Relaxed structures: In0.125Al0.875N/AlN on GaN(0001)

Each layer is strained to the substrate's lattice, and an alloy is one quasirandom cell.

A superlattice of the two layers (Al45In3N48), relaxed in r2SCAN:
96
Lattice="6.364 0 0 -3.182 5.5114 0 0 0 29.8139" pbc="T T T"
N 0 1.69 0.635
N -1.718 4.67 0.634
N 1.718 4.67 0.634
N 3.182 1.838 0.711
Al 1.578 0.914 1.271
Al 4.786 0.914 1.271
In 0 3.675 1.28
Al 3.182 3.69 1.264
N 1.584 0.921 3.199
N 4.78 0.921 3.199
N 3.182 3.683 3.183
N 0 3.676 3.416
Al 0 1.822 3.832
Al 3.182 1.846 3.751
Al -1.613 4.604 3.813
Al 1.613 4.604 3.813
N 0 1.83 5.743
N 3.182 1.853 5.652
N -1.613 4.602 5.703
N 1.613 4.602 5.703
Al 1.619 0.918 6.249
Al 4.745 0.918 6.249
Al 0 3.705 6.234
Al 3.182 3.671 6.274
N 1.731 0.862 8.125
N 4.633 0.862 8.125
N 0 3.828 8.146
N 3.182 3.666 8.191
Al -1.599 4.616 8.744
Al 1.599 4.616 8.744
In 0 1.828 8.772
Al 3.182 1.833 8.789
N -1.72 4.68 10.65
N 1.72 4.68 10.65
N 3.182 1.838 10.744
N 0 1.699 10.898
Al 3.182 3.693 11.303
Al 1.6 0.905 11.366
Al 4.764 0.905 11.366
In 0 3.722 11.365
N 3.182 3.673 13.248
N 1.605 0.896 13.286
N 4.759 0.896 13.286
N 0 3.671 13.497
Al 3.182 1.832 13.847
Al 0 1.803 13.867
Al -1.609 4.591 13.9
Al 1.609 4.591 13.9
N 0 1.811 15.772
N 3.182 1.835 15.758
N -1.609 4.591 15.791
N 1.609 4.591 15.791
Al 1.591 0.914 16.332
Al 4.773 0.914 16.332
Al 0 3.663 16.295
Al 3.182 3.665 16.345
N 1.594 0.916 18.229
N 4.77 0.916 18.229
N 0 3.667 18.208
N 3.182 3.664 18.236
Al 0 1.835 18.772
Al 3.182 1.831 18.785
Al -1.587 4.586 18.77
Al 1.587 4.586 18.77
N 0 1.834 20.672
N 3.182 1.832 20.68
N -1.589 4.589 20.67
N 1.589 4.589 20.67
Al 1.589 0.914 21.223
Al 4.775 0.914 21.223
Al 0 3.671 21.223
Al 3.182 3.673 21.22
N 1.589 0.915 23.122
N 4.775 0.915 23.122
N 0 3.672 23.122
N 3.182 3.674 23.12
Al 0 1.836 23.675
Al 3.182 1.835 23.663
Al -1.59 4.59 23.675
Al 1.59 4.59 23.675
N 0 1.838 25.576
N 3.182 1.836 25.557
N -1.589 4.59 25.576
N 1.588 4.59 25.576
Al 1.597 0.921 26.116
Al 4.767 0.921 26.116
Al 0 3.673 26.138
Al 3.182 3.667 26.117
N 1.601 0.925 28.009
N 4.763 0.925 28.009
N 3.182 3.664 28.01
N 0 3.674 28.053
Al 0 1.813 28.564
Al 3.182 1.837 28.595
Al -1.612 4.606 28.564
Al 1.612 4.606 28.564
